Relaxed structures from a DFT study of interstitial Al at the Frank partial of interstitial type in Si (Fd-3m)

They can include metastable forms and reference structures, such as a clean host or a free molecule. Learned potentials proposed many of the starting structures, and made any amorphous part.

The defect in the dipole's cell (AlSi624, net moment 1 μB), relaxed in r2SCAN:
625
Lattice="20.0514 -20.3168 -0.0005 20.2121 20.3168 -0.0013 0 0 15.3992" pbc="T T T"
Si 25.355 -12.411 0.021
Si 18.641 -9.768 0.019
Si 14.149 -9.11 0.004
Si 20.886 -9.036 0.039
Si 14.15 -6.733 0.043
Si 28.003 3.498 0.025
Si 25.569 6.821 0.031
Si 18.804 9.02 0.038
Si 25.583 9.211 -0.002
Si 21.05 9.776 0.015
Si 14.336 12.388 0.021
Si 25.369 -10.072 0.059
Si 27.655 -9.553 0.104
Si 27.649 -7.177 0.118
Si 20.901 -6.692 0.08
Si 29.922 -6.622 0.13
Si 23.173 -6.035 0.1
Si 16.384 -5.88 0.068
Si 23.197 -3.675 0.136
Si 16.393 -3.506 0.118
Si 11.802 -2.803 0.121
Si 18.67 -2.734 0.128
Si 21.054 2.751 0.123
Si 23.332 3.541 0.108
Si 16.462 3.6 0.138
Si 23.342 5.925 0.06
Si 16.505 5.976 0.099
Si 9.781 6.547 0.132
Si 18.783 6.669 0.076
Si 12.048 7.122 0.119
Si 12.045 9.499 0.102
Si 14.326 10.044 0.058
Si 29.932 -4.244 0.167
Si 25.466 -3.009 0.161
Si 18.722 -0.363 0.191
Si 20.998 0.378 0.189
Si 14.175 2.889 0.167
Si 9.76 4.154 0.177
Si 25.42 -0.625 0.29
Si 14.18 0.471 0.28
Si 11.917 -0.293 0.427
Al 29.12 1.443 0.426
Si 27.725 -0.471 0.512
Si 8.289 -1.33 1.471
Si 6.001 -1.131 1.596
Si 33.578 1.163 1.573
Si 31.29 1.493 1.649
Si 35.798 -1.93 1.742
Si 33.676 -1.101 1.69
Si 5.941 1.129 1.653
Si 3.829 1.954 1.739
Si 37.786 1.982 1.736
Si 22.07 18.355 1.732
Si 19.722 -19.146 1.752
Si 17.556 -15.993 1.839
Si 6.38 -4.75 1.841
Si 8.501 -3.622 1.842
Si 22.12 16.015 1.835
Si 19.921 19.161 1.752
Si 24.114 -16.066 1.871
Si 19.751 -15.207 1.857
Si 26.442 -13.264 1.946
Si 13.112 -13.131 1.876
Si 19.75 -12.877 1.899
Si 15.291 -12.193 1.895
Si 21.985 -12.157 1.921
Si 15.288 -9.841 1.93
Si 10.818 -9.535 1.895
Si 10.858 -7.164 1.892
Si 33.322 -4.75 1.901
Si 35.609 -4.238 1.87
Si 31.232 3.819 1.9
Si 6.36 4.731 1.9
Si 33.357 4.87 1.857
Si 28.853 7.281 1.893
Si 22.201 9.039 1.943
Si 28.888 9.647 1.9
Si 24.424 9.91 1.922
Si 17.704 12.154 1.919
Si 24.428 12.265 1.885
Si 19.936 12.887 1.896
Si 13.252 13.24 1.948
Si 26.611 13.243 1.866
Si 19.927 15.219 1.854
Si 28.743 -10.465 2.033
Si 22.004 -9.825 1.962
Si 24.281 -9.212 1.988
Si 17.513 -9.004 1.95
Si 31.008 -7.541 2.044
Si 24.298 -6.854 2.024
Si 17.525 -6.645 1.991
Si 12.984 -6.012 1.974
Si 19.785 -5.883 2.009
Si 12.971 -3.581 2.037
Si 24.514 2.753 2.016
Si 19.899 3.529 2.044
Si 26.752 3.712 2.026
Si 19.928 5.894 2.003
Si 26.718 6.126 1.984
Si 13.117 6.194 2.047
Si 22.189 6.676 1.983
Si 15.396 6.819 2.021
Si 8.696 7.477 2.043
Si 15.415 9.182 1.985
Si 17.688 9.817 1.959
Si 10.962 10.406 2.032
Si 26.58 -6.253 2.052
Si 26.608 -3.855 2.086
Si 19.817 -3.519 2.051
Si 22.104 -2.8 2.065
Si 15.234 -2.731 2.051
Si 22.134 -0.415 2.121
Si 17.58 0.422 2.123
Si 17.609 2.797 2.065
Si 10.796 3.15 2.136
Si 13.078 3.79 2.083
Si 28.924 -3.36 2.201
Si 15.312 -0.338 2.177
Si 24.403 0.342 2.175
Si 10.876 0.716 2.428
Si 28.844 -1.014 2.543
Si 8.819 -0.064 3.334
Si 30.828 0.041 3.397
Si 5.02 -1.917 3.543
Si 34.595 1.952 3.523
Si 32.515 -1.601 3.625
Si 2.864 -1.154 3.647
Si 36.757 1.177 3.639
Si 7.143 1.597 3.572
Si 20.739 -18.344 3.68
Si 36.814 -1.138 3.665
Si 2.826 1.157 3.663
Si 18.903 18.359 3.678
Si 20.826 -16.004 3.777
Si 23.044 -15.271 3.799
Si 16.476 -15.22 3.776
Si 23.076 -12.959 3.843
Si 16.438 -12.897 3.815
Si 18.649 -12.097 3.831
Si 11.96 -10.2 3.823
Si 7.57 -7.668 3.802
Si 9.708 -6.515 3.807
Si 5.174 -4.204 3.757
Si 9.725 -4.13 3.791
Si 32.244 -3.899 3.828
Si 7.446 3.877 3.821
Si 29.96 4.237 3.818
Si 34.521 4.247 3.767
Si 29.988 6.618 3.815
Si 32.132 7.756 3.803
Si 27.74 10.291 3.826
Si 21.049 12.116 3.825
Si 23.259 12.933 3.807
Si 16.612 12.958 3.84
Si 16.633 15.274 3.795
Si 23.218 15.253 3.766
Si 18.847 16.016 3.773
Si 25.356 -12.411 3.872
Si 25.371 -10.072 3.911
Si 18.653 -9.756 3.871
Si 14.123 -9.145 3.858
Si 20.901 -9.015 3.891
Si 14.137 -6.757 3.896
Si 20.924 -6.665 3.93
Si 23.203 -5.986 3.95
Si 16.373 -5.892 3.92
Si 27.929 2.825 3.917
Si 23.349 3.529 3.945
Si 23.345 5.918 3.908
Si 16.505 5.975 3.948
Si 18.784 6.668 3.925
Si 25.563 6.841 3.9
Si 18.804 9.02 3.887
Si 25.579 9.225 3.86
Si 21.05 9.775 3.865
Si 14.327 10.043 3.91
Si 14.338 12.387 3.874
Si 27.657 -9.552 3.956
Si 27.657 -7.176 3.975
Si 29.938 -6.658 4.01
Si 23.245 -3.609 3.987
Si 16.386 -3.514 3.97
Si 25.533 -2.912 4.013
Si 11.801 -2.802 3.972
Si 18.665 -2.739 3.979
Si 18.719 -0.366 4.04
Si 20.995 0.375 4.038
Si 21.062 2.749 3.967
Si 14.175 2.888 4.016
Si 16.463 3.6 3.988
Si 9.76 4.153 4.027
Si 9.782 6.546 3.983
Si 12.049 7.122 3.97
Si 12.047 9.498 3.955
Si 29.958 -4.294 4.079
Si 25.529 -0.486 4.122
Si 14.18 0.471 4.129
Si 11.916 -0.293 4.278
Si 27.803 0.242 4.259
Si 8.287 -1.329 5.322
Si 5.999 -1.129 5.445
Si 33.65 1.155 5.447
Si 31.358 1.35 5.355
Si 33.728 -1.108 5.534
Si 5.94 1.13 5.502
Si 19.715 -19.144 5.596
Si 35.833 -1.947 5.598
Si 3.827 1.954 5.589
Si 37.777 1.983 5.577
Si 22.065 18.358 5.58
Si 19.915 19.162 5.6
Si 24.115 -16.066 5.72
Si 17.562 -15.992 5.693
Si 19.757 -15.204 5.708
Si 13.084 -13.192 5.721
Si 15.268 -12.221 5.741
Si 10.811 -9.548 5.746
Si 10.857 -7.173 5.741
Si 6.378 -4.747 5.694
Si 35.621 -4.25 5.723
Si 8.499 -3.62 5.693
Si 31.188 3.661 5.696
Si 6.361 4.73 5.75
Si 33.307 4.796 5.694
Si 28.838 7.251 5.746
Si 28.887 9.627 5.747
Si 24.425 12.27 5.74
Si 19.935 12.887 5.745
Si 26.607 13.248 5.72
Si 19.926 15.219 5.702
Si 22.117 16.019 5.682
Si 26.443 -13.264 5.796
Si 19.756 -12.873 5.75
Si 21.991 -12.15 5.771
Si 15.277 -9.864 5.778
Si 22.012 -9.816 5.812
Si 24.288 -9.196 5.836
Si 17.505 -9.015 5.798
Si 17.522 -6.654 5.839
Si 12.98 -6.018 5.824
Si 33.331 -4.746 5.753
Si 26.75 3.601 5.849
Si 26.731 6.057 5.804
Si 22.189 6.67 5.831
Si 22.199 9.035 5.793
Si 15.416 9.181 5.836
Si 17.688 9.817 5.808
Si 24.419 9.915 5.779
Si 17.704 12.154 5.767
Si 13.256 13.242 5.801
Si 28.745 -10.465 5.884
Si 31.016 -7.554 5.914
Si 24.31 -6.833 5.871
Si 26.592 -6.224 5.896
Si 19.785 -5.884 5.857
Si 26.626 -3.815 5.931
Si 12.969 -3.585 5.887
Si 19.818 -3.52 5.898
Si 22.106 -2.794 5.915
Si 15.231 -2.733 5.901
Si 24.488 2.744 5.885
Si 17.611 2.796 5.913
Si 19.903 3.528 5.891
Si 13.079 3.788 5.932
Si 19.927 5.892 5.853
Si 13.118 6.189 5.896
Si 15.396 6.818 5.871
Si 8.697 7.477 5.893
Si 10.967 10.396 5.894
Si 28.907 -3.192 5.987
Si 22.136 -0.416 5.969
Si 15.31 -0.34 6.027
Si 24.404 0.345 6.018
Si 17.578 0.421 5.972
Si 10.797 3.149 5.986
Si 28.819 -0.745 6.279
Si 10.876 0.716 6.278
Si 8.818 -0.062 7.184
Si 30.848 0.074 7.212
Si 5.017 -1.912 7.392
Si 7.14 1.596 7.422
Si 34.63 1.943 7.398
Si 20.732 -18.343 7.528
Si 32.524 -1.587 7.45
Si 2.859 -1.153 7.497
Si 36.827 -1.141 7.523
Si 2.82 1.157 7.512
Si 36.785 1.173 7.499
Si 18.913 18.356 7.535
Si 20.83 -16.002 7.627
Si 23.047 -15.268 7.648
Si 16.464 -15.223 7.619
Si 5.17 -4.198 7.606
Si 9.724 -4.134 7.64
Si 29.968 4.182 7.643
Si 34.508 4.236 7.608
Si 32.125 7.738 7.646
Si 27.781 12.639 7.647
Si 16.641 15.269 7.65
Si 23.213 15.262 7.614
Si 18.853 16.013 7.626
Si 23.08 -12.956 7.692
Si 16.433 -12.901 7.66
Si 25.36 -12.404 7.72
Si 18.646 -12.098 7.677
Si 11.958 -10.215 7.668
Si 18.652 -9.758 7.719
Si 14.12 -9.154 7.704
Si 20.9 -9.014 7.739
Si 14.137 -6.763 7.743
Si 9.706 -6.521 7.654
Si 32.246 -3.88 7.67
Si 7.445 3.876 7.671
Si 29.991 6.577 7.652
Si 25.574 6.793 7.73
Si 18.802 9.019 7.736
Si 25.583 9.193 7.696
Si 21.048 9.774 7.713
Si 27.738 10.276 7.669
Si 21.047 12.117 7.673
Si 14.341 12.387 7.724
Si 23.251 12.945 7.653
Si 16.616 12.954 7.693
Si 25.376 -10.062 7.758
Si 27.662 -9.54 7.802
Si 27.658 -7.159 7.818
Si 20.925 -6.664 7.778
Si 29.924 -6.588 7.832
Si 23.205 -5.981 7.798
Si 16.372 -5.895 7.767
Si 23.247 -3.604 7.837
Si 16.386 -3.516 7.818
Si 11.8 -2.804 7.821
Si 18.665 -2.74 7.827
Si 21.053 2.748 7.822
Si 27.904 2.826 7.801
Si 23.333 3.529 7.808
Si 16.465 3.599 7.837
Si 23.341 5.913 7.76
Si 16.505 5.974 7.798
Si 9.782 6.544 7.832
Si 18.783 6.667 7.775
Si 12.051 7.111 7.821
Si 12.052 9.483 7.806
Si 14.328 10.043 7.76
Si 29.938 -4.187 7.879
Si 25.534 -2.9 7.863
Si 18.718 -0.368 7.889
Si 20.994 0.374 7.886
Si 14.177 2.888 7.867
Si 9.759 4.151 7.877
Si 25.523 -0.474 7.974
Si 14.18 0.47 7.98
Si 11.916 -0.294 8.127
Si 27.782 0.29 8.123
Si 8.286 -1.328 9.169
Si 31.364 1.364 9.181
Si 5.998 -1.129 9.296
Si 33.652 1.153 9.304
Si 35.821 -1.945 9.447
Si 33.711 -1.111 9.385
Si 5.936 1.13 9.353
Si 3.823 1.954 9.438
Si 37.788 1.982 9.438
Si 22.07 18.357 9.436
Si 19.724 -19.145 9.453
Si 17.56 -15.992 9.536
Si 6.376 -4.744 9.539
Si 8.498 -3.619 9.539
Si 31.19 3.666 9.545
Si 33.308 4.798 9.541
Si 22.12 16.018 9.537
Si 19.921 19.162 9.456
Si 24.115 -16.067 9.57
Si 19.755 -15.204 9.554
Si 26.443 -13.265 9.643
Si 13.085 -13.192 9.565
Si 19.756 -12.874 9.596
Si 15.268 -12.221 9.587
Si 21.99 -12.151 9.618
Si 15.276 -9.865 9.625
Si 10.811 -9.554 9.59
Si 17.505 -9.015 9.646
Si 10.857 -7.176 9.586
Si 33.327 -4.74 9.598
Si 35.619 -4.249 9.569
Si 6.361 4.73 9.599
Si 28.845 7.233 9.586
Si 22.197 9.037 9.64
Si 28.89 9.615 9.588
Si 24.415 9.921 9.604
Si 17.706 12.152 9.621
Si 24.422 12.274 9.575
Si 19.937 12.886 9.597
Si 13.253 13.248 9.645
Si 26.605 13.251 9.561
Si 19.929 15.218 9.555
Si 28.744 -10.464 9.729
Si 22.012 -9.816 9.66
Si 24.287 -9.196 9.684
Si 31.01 -7.545 9.725
Si 24.308 -6.834 9.719
Si 17.521 -6.655 9.687
Si 26.59 -6.224 9.744
Si 12.98 -6.02 9.67
Si 19.783 -5.885 9.705
Si 12.969 -3.586 9.735
Si 19.816 -3.522 9.747
Si 15.232 -2.734 9.749
Si 24.484 2.744 9.745
Si 19.902 3.528 9.746
Si 26.743 3.61 9.723
Si 19.926 5.893 9.703
Si 26.728 6.061 9.663
Si 13.118 6.188 9.749
Si 22.187 6.672 9.68
Si 15.397 6.817 9.721
Si 8.697 7.477 9.741
Si 15.417 9.18 9.685
Si 17.689 9.816 9.66
Si 10.964 10.403 9.723
Si 26.624 -3.815 9.777
Si 28.903 -3.179 9.834
Si 22.103 -2.796 9.764
Si 22.128 -0.418 9.82
Si 17.58 0.42 9.823
Si 17.611 2.796 9.766
Si 10.797 3.149 9.836
Si 13.079 3.787 9.783
Si 15.312 -0.341 9.877
Si 24.392 0.343 9.87
Si 28.803 -0.728 10.135
Si 10.875 0.716 10.127
Si 8.818 -0.063 11.033
Si 30.838 0.1 11.043
Si 5.02 -1.916 11.244
Si 32.496 -1.582 11.301
Si 7.141 1.597 11.271
Si 34.623 1.949 11.254
Si 20.735 -18.344 11.385
Si 2.864 -1.153 11.351
Si 36.818 -1.14 11.371
Si 2.824 1.158 11.366
Si 36.777 1.174 11.353
Si 18.906 18.357 11.386
Si 20.825 -16.004 11.476
Si 23.043 -15.271 11.497
Si 16.471 -15.221 11.465
Si 23.075 -12.96 11.541
Si 16.437 -12.899 11.505
Si 18.648 -12.099 11.524
Si 11.96 -10.208 11.515
Si 7.57 -7.667 11.488
Si 9.707 -6.513 11.497
Si 5.173 -4.203 11.457
Si 9.725 -4.129 11.486
Si 32.239 -3.883 11.518
Si 7.446 3.877 11.521
Si 29.978 4.191 11.496
Si 34.516 4.244 11.454
Si 29.999 6.588 11.501
Si 32.132 7.746 11.492
Si 25.573 9.236 11.527
Si 27.739 10.292 11.502
Si 21.05 12.117 11.525
Si 23.259 12.933 11.504
Si 16.613 12.956 11.542
Si 16.637 15.271 11.498
Si 23.218 15.253 11.466
Si 18.851 16.014 11.475
Si 25.355 -12.412 11.568
Si 25.369 -10.073 11.605
Si 18.651 -9.759 11.566
Si 27.655 -9.553 11.649
Si 14.122 -9.15 11.552
Si 20.899 -9.018 11.587
Si 14.137 -6.76 11.591
Si 20.92 -6.668 11.626
Si 23.198 -5.99 11.647
Si 16.373 -5.894 11.616
Si 23.341 5.922 11.61
Si 16.505 5.975 11.648
Si 18.783 6.668 11.626
Si 25.552 6.858 11.551
Si 18.804 9.02 11.588
Si 21.05 9.775 11.564
Si 14.327 10.044 11.607
Si 14.338 12.387 11.569
Si 27.649 -7.177 11.662
Si 29.926 -6.638 11.654
Si 29.942 -4.268 11.679
Si 23.239 -3.614 11.685
Si 16.386 -3.515 11.666
Si 25.524 -2.921 11.714
Si 11.801 -2.802 11.669
Si 18.664 -2.74 11.676
Si 18.72 -0.367 11.741
Si 20.998 0.374 11.742
Si 21.058 2.749 11.677
Si 27.911 2.83 11.664
Si 14.175 2.887 11.717
Si 23.342 3.533 11.668
Si 16.463 3.599 11.688
Si 9.76 4.153 11.726
Si 9.781 6.547 11.681
Si 12.048 7.122 11.668
Si 12.046 9.5 11.65
Si 25.503 -0.494 11.821
Si 14.18 0.47 11.829
Si 11.916 -0.293 11.976
Si 27.749 0.256 11.993
Si 8.289 -1.33 13.02
Si 31.335 1.385 13.028
Si 6.002 -1.13 13.146
Si 33.697 -1.104 13.229
Si 5.941 1.13 13.203
Si 33.628 1.161 13.152
Si 19.717 -19.145 13.306
Si 35.811 -1.94 13.296
Si 3.829 1.955 13.289
Si 37.779 1.981 13.292
Si 22.068 18.355 13.284
Si 19.918 19.161 13.305
Si 24.114 -16.065 13.42
Si 17.555 -15.993 13.388
Si 19.75 -15.209 13.405
Si 13.099 -13.17 13.41
Si 19.748 -12.879 13.447
Si 15.28 -12.212 13.433
Si 10.816 -9.533 13.435
Si 10.856 -7.162 13.432
Si 6.38 -4.75 13.39
Si 33.326 -4.748 13.44
Si 35.615 -4.245 13.418
Si 8.501 -3.622 13.39
Si 31.206 3.71 13.41
Si 6.36 4.731 13.449
Si 33.326 4.817 13.385
Si 28.854 7.282 13.423
Si 28.886 9.648 13.426
Si 24.428 12.266 13.434
Si 19.936 12.887 13.446
Si 26.612 13.243 13.413
Si 19.927 15.219 13.405
Si 22.12 16.015 13.385
Si 26.442 -13.264 13.494
Si 21.983 -12.161 13.468
Si 15.282 -9.855 13.473
Si 22 -9.83 13.51
Si 24.274 -9.219 13.532
Si 17.509 -9.012 13.494
Si 17.523 -6.651 13.536
Si 12.983 -6.012 13.519
Si 26.723 3.755 13.489
Si 26.706 6.154 13.467
Si 22.188 6.677 13.531
Si 22.2 9.04 13.492
Si 15.415 9.182 13.535
Si 17.688 9.818 13.51
Si 24.424 9.911 13.467
Si 17.704 12.154 13.47
Si 13.251 13.241 13.492
Si 28.742 -10.463 13.58
Si 31.005 -7.535 13.583
Si 24.286 -6.865 13.567
Si 26.565 -6.268 13.592
Si 19.784 -5.886 13.555
Si 26.591 -3.88 13.622
Si 12.97 -3.581 13.584
Si 19.815 -3.521 13.596
Si 28.891 -3.352 13.615
Si 22.102 -2.802 13.615
Si 15.234 -2.731 13.599
Si 17.609 2.797 13.615
Si 24.508 2.757 13.606
Si 19.898 3.53 13.595
Si 13.078 3.79 13.632
Si 19.927 5.894 13.553
Si 13.117 6.193 13.596
Si 15.396 6.819 13.57
Si 8.696 7.478 13.591
Si 10.961 10.41 13.578
Si 22.14 -0.417 13.675
Si 15.312 -0.339 13.726
Si 24.414 0.339 13.73
Si 17.579 0.422 13.673
Si 10.796 3.15 13.686
Si 28.777 -0.989 13.884
Si 10.877 0.716 13.977
Si 30.779 -0.1 14.696
Si 8.82 -0.064 14.883
Si 5.022 -1.917 15.092
Si 7.144 1.596 15.122
Si 34.604 1.959 15.095
Si 20.739 -18.344 15.232
Si 32.515 -1.621 15.155
Si 2.865 -1.155 15.198
Si 36.812 -1.138 15.219
Si 2.827 1.156 15.213
Si 36.762 1.176 15.207
Si 18.902 18.359 15.234
Si 20.825 -16.004 15.326
Si 23.043 -15.271 15.348
Si 16.466 -15.222 15.319
Si 7.573 -7.676 15.345
Si 5.174 -4.204 15.306
Si 9.726 -4.133 15.339
Si 34.506 4.253 15.309
Si 30.085 6.807 15.349
Si 32.206 7.857 15.342
Si 16.632 15.276 15.349
Si 23.218 15.253 15.315
Si 18.848 16.015 15.325
Si 23.074 -12.96 15.392
Si 16.429 -12.9 15.36
Si 18.641 -12.105 15.377
Si 11.993 -10.131 15.365
Si 9.709 -6.519 15.352
Si 32.236 -3.914 15.366
Si 7.445 3.877 15.371
Si 30.115 4.501 15.355
Si 27.744 10.28 15.364
Si 21.05 12.117 15.375
Si 23.259 12.934 15.356
Si 16.611 12.959 15.392
